Relaxed structures: I41/amd TiO2(101) on P3121 GeO2(10-10)

3 cells of TiO2(101) on 2 of GeO2(10-10), with [13-1] along [1-21-3]; the film is strained by −0.5% and −3.8% in the plane and +2.3% along its normal. The learned potential PET-MAD placed the film on the substrate, for up to three pairs of terminations. DFT then relaxed up to 6 Å on each side of the interface, with the rest of the substrate held and the rest of the film rigid, and the same atoms of each slab alone.

The interface (30 Ge, 132 O and 36 Ti atoms), relaxed in r2SCAN+rVV10:
198
Lattice="4.9275 5.6507 0 -4.9275 5.6507 0 0 0 56" pbc="T T F"
O -0.936 3.279 7.437
O -0.936 8.929 7.437
O -1.487 6.126 7.471
O 3.441 6.126 7.471
Ge -0.785 1.817 8.374
Ge -1.559 4.616 8.36
Ge 3.369 4.616 8.36
Ge -0.785 7.468 8.374
O 0.864 1.375 8.723
O 0.864 7.026 8.723
O -3.207 4.321 8.851
O 1.721 4.321 8.851
Ge -4.013 5.577 9.738
Ge 0.915 5.577 9.738
O -1.467 2.227 9.913
O -0.706 4.967 9.893
O 4.221 4.967 9.893
O -1.467 7.878 9.913
O -3.311 6.052 11.243
O 1.617 6.052 11.243
Ge -2.273 7.455 11.395
Ge 2.655 7.455 11.395
O 1.708 3.222 11.741
O 1.707 8.873 11.741
O -1.168 1.395 12.697
O -1.168 7.046 12.697
O -0.559 4.255 13.048
O -0.559 9.906 13.048
Ge 1.1 3.767 13.283
Ge 1.1 9.418 13.283
Ge -1.364 5.651 13.739
Ge 3.564 5.651 13.739
O -3.022 5.163 13.974
O 1.905 5.162 13.974
O 1.296 2.372 14.325
O 1.296 8.023 14.325
O -0.737 6.139 15.293
O 4.19 6.139 15.293
Ge 0.264 1.884 15.645
Ge 0.264 7.534 15.645
O -0.737 3.279 15.996
O -0.737 8.93 15.996
O -3.632 7.046 16.964
O 1.296 7.046 16.964
O -3.022 4.255 17.316
O 1.905 4.255 17.316
Ge -1.364 3.767 17.55
Ge -1.364 9.418 17.55
Ge -3.827 5.651 18.007
Ge 1.1 5.651 18.007
O -0.559 5.163 18.241
O 4.369 5.162 18.241
O -1.168 2.372 18.593
O -1.168 8.023 18.593
O -3.201 6.139 19.56
O 1.726 6.139 19.56
Ge -2.2 7.534 19.912
Ge 2.727 7.534 19.912
O 1.726 3.279 20.264
O 1.726 8.93 20.264
O -1.168 1.395 21.231
O -1.168 7.046 21.231
O -0.559 4.255 21.583
O -0.559 9.906 21.583
Ge 1.1 3.767 21.817
Ge 1.1 9.418 21.817
Ge 3.556 5.647 22.257
Ge -1.353 5.653 22.267
O -3.014 5.169 22.492
O 1.901 5.166 22.487
O 1.327 8.018 22.846
O 1.21 2.429 22.949
O 4.148 6.134 23.817
O -0.691 6.187 23.788
Ge 0.041 1.982 24.171
Ge 0.399 7.486 24.222
O -1.085 3.324 24.347
O -0.499 8.92 24.683
O 1.514 7.011 25.509
O 0.835 1.641 25.675
O 2.04 4.194 25.694
O -3.125 4.718 25.831
Ge -1.508 4.063 25.872
Ge -1.315 9.254 26.174
O -0.497 5.409 26.29
Ge 1.211 5.541 26.436
Ge -4.038 5.907 26.724
O 4.251 5.067 27.076
O -1.319 7.797 27.12
O -1.245 2.943 27.157
O 1.586 5.434 28.156
O -3.522 6.673 28.229
O 1.394 9.157 28.4
Ti -1.675 7.183 28.836
Ti -1.774 3.32 28.868
O -1.321 5.229 28.986
Ti 3.246 5.255 29.161
O 3.594 7.108 29.193
O -1.452 9.048 29.284
O 0.201 3.364 29.719
O 0.049 7.122 29.716
Ti 0.424 1.488 30.01
Ti 0.325 5.22 29.975
Ti 0.453 9.002 29.965
O 0.039 10.886 29.992
O -2.685 7.134 30.595
O -2.652 3.303 30.705
O 2.174 5.304 30.655
O 0.04 5.244 31.837
O 0.083 1.521 31.865
O 0.084 8.961 31.91
Ti -3.011 7.125 32.519
Ti 1.893 9.007 32.532
Ti 1.89 5.248 32.578
O 2.221 3.366 32.684
O -2.701 5.25 32.696
O 2.221 7.111 32.74
O -1.241 3.364 33.415
O 3.679 5.243 33.372
O -1.262 7.124 33.406
Ti -0.92 1.476 33.559
Ti -0.92 5.243 33.559
Ti -0.92 9.01 33.559
O 0.898 1.464 34.238
O 0.898 5.231 34.238
O 0.898 8.998 34.238
O -1.265 1.491 35.457
O -1.265 5.258 35.457
O -1.265 9.026 35.457
Ti 0.552 1.478 36.128
Ti 0.552 5.245 36.128
Ti 0.552 9.013 36.128
O 0.879 3.362 36.303
O -4.049 5.245 36.303
O 0.879 7.129 36.303
O -2.593 3.361 36.991
O 2.334 5.244 36.991
O -2.593 7.128 36.991
Ti 2.662 3.359 37.156
Ti -2.266 5.243 37.156
Ti 2.662 7.126 37.156
O -0.448 1.464 37.835
O -0.448 5.231 37.835
O -0.448 8.999 37.835
O 2.316 3.375 39.055
O -2.612 5.258 39.055
O 2.316 7.142 39.055
Ti -0.794 1.478 39.725
Ti -0.794 5.245 39.725
Ti -0.794 9.013 39.725
O -0.468 3.362 39.901
O 4.46 5.245 39.901
O -0.468 7.129 39.901
O 0.988 1.477 40.588
O 0.988 5.244 40.588
O 0.988 9.012 40.588
Ti 1.315 3.359 40.754
Ti -3.612 5.243 40.754
Ti 1.315 7.126 40.754
O -1.794 5.231 41.433
O 3.133 7.115 41.433
O -1.794 8.999 41.433
O 0.97 3.375 42.652
O -3.958 5.258 42.652
O 0.97 7.142 42.652
Ti 2.787 3.362 43.323
Ti -2.141 5.246 43.323
Ti 2.787 7.129 43.323
O -1.814 3.362 43.498
O 3.114 5.245 43.498
O -1.814 7.129 43.498
O -0.353 1.48 44.16
O -0.353 5.248 44.16
O -0.353 9.015 44.16
Ti 0.011 3.36 44.295
Ti 0.011 7.127 44.295
Ti 0.011 10.895 44.295
O 1.752 3.361 45.03
O -3.175 5.244 45.03
O 1.752 7.128 45.03
O -0.477 3.363 46.19
O 4.45 5.246 46.19
O -0.477 7.13 46.19
Ti 1.37 3.361 47.051
Ti -3.558 5.245 47.051
O 1.712 5.245 47.056
O -3.215 7.129 47.056
Ti 1.37 7.128 47.051
O 1.712 9.013 47.056
Ti -1.339 3.361 47.754
Ti 3.589 5.245 47.754
Ti -1.339 7.128 47.754
O -1.811 5.245 47.986
O 3.117 7.129 47.986
O -1.811 9.012 47.986
O 0.284 3.362 48.549
O 0.284 7.129 48.549
O 0.284 10.896 48.549

The strained slab of I41/amd TiO2(101) alone (72 O and 36 Ti atoms), relaxed in r2SCAN+rVV10:
108
Lattice="4.9275 5.6507 0 -4.9275 5.6507 0 0 0 33.6" pbc="T T F"
O 1.578 5.247 6.689
O -3.349 7.13 6.688
O 1.579 9.014 6.688
O -1.258 1.478 7.27
O -1.258 5.246 7.271
O -1.258 9.013 7.27
Ti -1.739 3.362 7.486
Ti 3.188 5.245 7.486
Ti -1.739 7.129 7.486
Ti 0.485 1.478 8.19
O 0.152 3.362 8.184
Ti 0.485 5.246 8.191
O 0.152 7.13 8.184
Ti 0.485 9.013 8.19
O 0.152 10.897 8.184
O -2.592 3.359 9.054
O 2.336 5.243 9.054
O -2.592 7.127 9.054
O 0.099 1.48 10.212
O 0.099 5.247 10.212
O 0.099 9.014 10.212
Ti 1.837 5.243 10.952
Ti -3.091 7.127 10.952
Ti 1.836 9.011 10.952
O 2.21 3.358 11.068
O -2.718 5.242 11.068
O 2.21 7.126 11.068
O -1.26 3.36 11.781
O 3.667 5.244 11.782
O -1.26 7.128 11.781
Ti -0.94 1.475 11.913
Ti -0.94 5.242 11.913
Ti -0.94 9.009 11.913
O 0.878 1.463 12.592
O 0.878 5.231 12.592
O 0.878 8.998 12.592
O -1.286 1.491 13.812
O -1.286 5.258 13.812
O -1.286 9.025 13.812
Ti 0.531 1.478 14.483
Ti 0.531 5.245 14.483
Ti 0.531 9.012 14.483
O 0.858 3.361 14.658
O -4.069 5.245 14.658
O 0.858 7.128 14.658
O -2.614 3.36 15.346
O 2.314 5.244 15.346
O -2.614 7.127 15.346
Ti 2.641 3.358 15.511
Ti -2.287 5.242 15.511
Ti 2.641 7.126 15.511
O -0.468 1.463 16.19
O -0.468 5.231 16.19
O -0.468 8.998 16.19
O 2.296 3.374 17.41
O -2.632 5.258 17.41
O 2.295 7.141 17.41
Ti -0.815 1.478 18.08
Ti -0.815 5.245 18.08
Ti -0.815 9.012 18.08
O -0.488 3.361 18.255
O 4.439 5.245 18.255
O -0.488 7.128 18.255
O 0.968 1.477 18.943
O 0.968 5.244 18.943
O 0.968 9.011 18.943
Ti 1.295 3.358 19.108
Ti -3.633 5.242 19.108
Ti 1.295 7.126 19.108
O -1.815 5.231 19.787
O 3.113 7.114 19.787
O -1.815 8.998 19.787
O 0.949 3.374 21.007
O -3.978 5.258 21.007
O 0.949 7.141 21.007
Ti 2.766 3.361 21.678
Ti -2.161 5.245 21.678
Ti 2.766 7.128 21.678
O -1.834 3.361 21.853
O 3.093 5.245 21.853
O -1.834 7.128 21.853
O -0.373 1.48 22.515
O -0.373 5.247 22.515
O -0.373 9.014 22.515
Ti -0.009 3.36 22.649
Ti -0.009 7.127 22.649
Ti -0.009 10.894 22.649
O 1.732 3.36 23.384
O -3.196 5.243 23.384
O 1.732 7.127 23.384
O -0.498 3.362 24.545
O 4.43 5.246 24.545
O -0.498 7.129 24.545
Ti 1.349 3.36 25.406
Ti -3.578 5.244 25.406
O 1.692 5.245 25.411
O -3.236 7.128 25.411
Ti 1.349 7.128 25.406
O 1.692 9.012 25.411
Ti -1.359 3.361 26.108
Ti 3.568 5.244 26.108
Ti -1.359 7.128 26.108
O -1.831 5.245 26.341
O 3.096 7.128 26.341
O -1.831 9.012 26.341
O 0.263 3.361 26.904
O 0.263 7.128 26.904
O 0.263 10.895 26.904

The interface (30 Ge, 132 O and 36 Ti atoms), relaxed in r2SCAN+rVV10:
198
Lattice="4.9275 5.6507 0 -4.9275 5.6507 0 0 0 56" pbc="T T F"
O 1.282 1.756 7.103
O 1.282 7.407 7.103
O -3.048 4.442 7.508
O 1.879 4.442 7.508
Ge -3.807 6.028 7.984
Ge 1.12 6.028 7.984
Ge -1.567 4.082 8.245
Ge 3.36 4.082 8.245
O -0.527 5.41 8.357
O 4.401 5.41 8.357
O -1.136 2.586 8.937
O -1.136 8.236 8.937
O -3.101 6.108 9.661
O 1.827 6.108 9.661
Ge -2.217 7.513 10.155
Ge 2.71 7.513 10.155
O 1.727 3.269 10.52
O 1.727 8.92 10.52
O -1.175 1.383 11.465
O -1.175 7.033 11.465
O -0.553 4.265 11.822
O -0.553 9.915 11.822
Ge 1.099 3.767 12.07
Ge 1.099 9.418 12.07
Ge -1.364 5.651 12.52
Ge 3.564 5.651 12.52
O -3.022 5.163 12.755
O 1.905 5.162 12.755
O 1.296 2.372 13.106
O 1.296 8.023 13.106
O -0.737 6.139 14.074
O 4.19 6.139 14.074
Ge 0.264 1.884 14.426
Ge 0.264 7.534 14.426
O -0.737 3.279 14.777
O -0.737 8.93 14.777
O -3.632 7.046 15.745
O 1.296 7.046 15.745
O -3.022 4.255 16.097
O 1.905 4.255 16.097
Ge -1.364 3.767 16.331
Ge -1.364 9.418 16.331
Ge -3.827 5.651 16.788
Ge 1.1 5.651 16.788
O -0.559 5.163 17.022
O 4.369 5.162 17.022
O -1.168 2.372 17.374
O -1.168 8.023 17.374
O -3.201 6.139 18.341
O 1.726 6.139 18.341
Ge -2.2 7.534 18.693
Ge 2.727 7.534 18.693
O 1.726 3.279 19.045
O 1.726 8.93 19.045
O -1.168 1.395 20.012
O -1.168 7.046 20.012
O -0.559 4.255 20.364
O -0.559 9.906 20.364
Ge 1.1 3.767 20.598
Ge 1.1 9.418 20.598
Ge -1.364 5.651 21.055
Ge 3.564 5.651 21.055
O -3.022 5.163 21.289
O 1.905 5.162 21.289
O 1.296 2.372 21.641
O 1.296 8.023 21.641
O -0.728 6.143 22.6
O 4.199 6.134 22.603
Ge 0.248 1.897 22.936
Ge 0.289 7.518 22.986
O -0.694 3.323 23.244
O -0.769 8.839 23.451
O -3.017 4.301 24.246
O 1.225 1.459 24.302
O 1.357 6.987 24.266
Ge -1.394 3.865 24.737
O 1.937 4.212 24.945
Ge -1.335 9.338 25.03
Ge -3.821 5.579 25.132
Ge 1.139 5.688 25.422
O 4.403 5.148 25.539
O -0.518 5.178 25.494
O -1.444 2.514 25.845
O -1.071 7.984 26.107
O -2.845 5.735 26.533
O 1.561 6.369 27.016
Ge -2.151 7.165 27.207
Ge 2.403 7.945 27.189
O 1.233 9.198 27.448
O 1.348 2.438 27.576
O -1.436 2.19 28.578
O -1.319 6.405 28.577
O -1.33 9.712 28.622
Ti 0.424 9.75 29.046
Ti 0.449 2.326 29.157
O 0.69 4.213 29.346
O -4.126 6.015 29.287
Ti 0.381 6.039 29.473
O 0.784 7.896 29.552
O -2.652 4.175 30.12
Ti 2.638 4.157 30.231
O 2.192 6.019 30.165
O -2.835 7.948 30.227
Ti -2.504 6.038 30.342
Ti 2.536 7.962 30.404
O -0.572 2.259 30.976
O -0.606 5.991 30.991
O -0.526 9.811 30.969
O 2.222 4.173 32.216
O -2.736 6.038 32.205
O 2.204 7.912 32.229
Ti -0.911 9.799 32.827
Ti -0.863 2.256 32.871
Ti -0.9 6.032 32.939
O -0.574 4.148 33.046
O 4.369 6.034 33.048
O -0.567 7.903 33.02
O 0.892 2.265 33.736
O 0.869 6.033 33.744
O 0.892 9.798 33.737
Ti 1.217 4.147 33.902
Ti -3.711 6.03 33.902
Ti 1.217 7.914 33.902
O -1.893 2.252 34.581
O 3.035 4.135 34.581
O -1.893 6.019 34.581
O 0.871 4.162 35.8
O -4.056 6.046 35.8
O 0.871 7.929 35.8
Ti 2.688 4.149 36.471
Ti -2.239 6.033 36.471
Ti 2.688 7.917 36.471
O -1.912 4.149 36.646
O 3.015 6.033 36.646
O -1.912 7.916 36.646
O -0.457 2.265 37.334
O -0.457 6.032 37.334
O -0.457 9.799 37.334
Ti -0.13 0.379 37.499
Ti -0.13 4.147 37.499
Ti -0.13 7.914 37.499
O 1.689 4.135 38.178
O -3.239 6.019 38.178
O 1.689 7.902 38.178
O -0.475 4.162 39.398
O 4.453 6.046 39.398
O -0.475 7.929 39.398
Ti 1.342 4.149 40.069
Ti -3.585 6.033 40.069
Ti 1.342 7.917 40.069
O 1.669 2.266 40.244
O -3.259 4.149 40.244
O 1.669 6.033 40.244
O -1.803 2.265 40.931
O 3.125 4.148 40.931
O -1.803 6.032 40.931
Ti -1.476 4.147 41.097
Ti 3.452 6.03 41.097
Ti -1.476 7.914 41.097
O 0.342 4.135 41.776
O -4.585 6.019 41.776
O 0.342 7.902 41.776
O -1.821 4.162 42.995
O 3.106 6.046 42.995
O -1.821 7.929 42.995
Ti -0.004 0.382 43.666
Ti -0.004 4.149 43.666
Ti -0.004 7.917 43.666
O 0.323 2.266 43.841
O 0.323 6.033 43.841
O 0.323 9.8 43.841
O 1.784 4.151 44.504
O -3.144 6.035 44.504
O 1.784 7.919 44.504
Ti -2.78 4.148 44.638
Ti 2.148 6.031 44.638
Ti -2.78 7.915 44.638
O -1.039 4.148 45.373
O 3.889 6.032 45.373
O -1.039 7.915 45.373
O 1.659 2.267 46.533
O -3.268 4.15 46.533
O 1.659 6.034 46.533
O -1.079 2.266 47.4
Ti -1.421 4.149 47.394
O -1.079 6.033 47.4
Ti 3.506 6.032 47.394
Ti -1.421 7.916 47.394
O -1.079 9.8 47.4
Ti 0.798 2.265 48.097
Ti 0.798 6.032 48.097
Ti 0.798 9.799 48.097
O 0.326 0.382 48.329
O 0.326 4.149 48.329
O 0.326 7.916 48.329
O -2.507 4.149 48.892
O 2.42 6.033 48.892
O -2.507 7.916 48.892
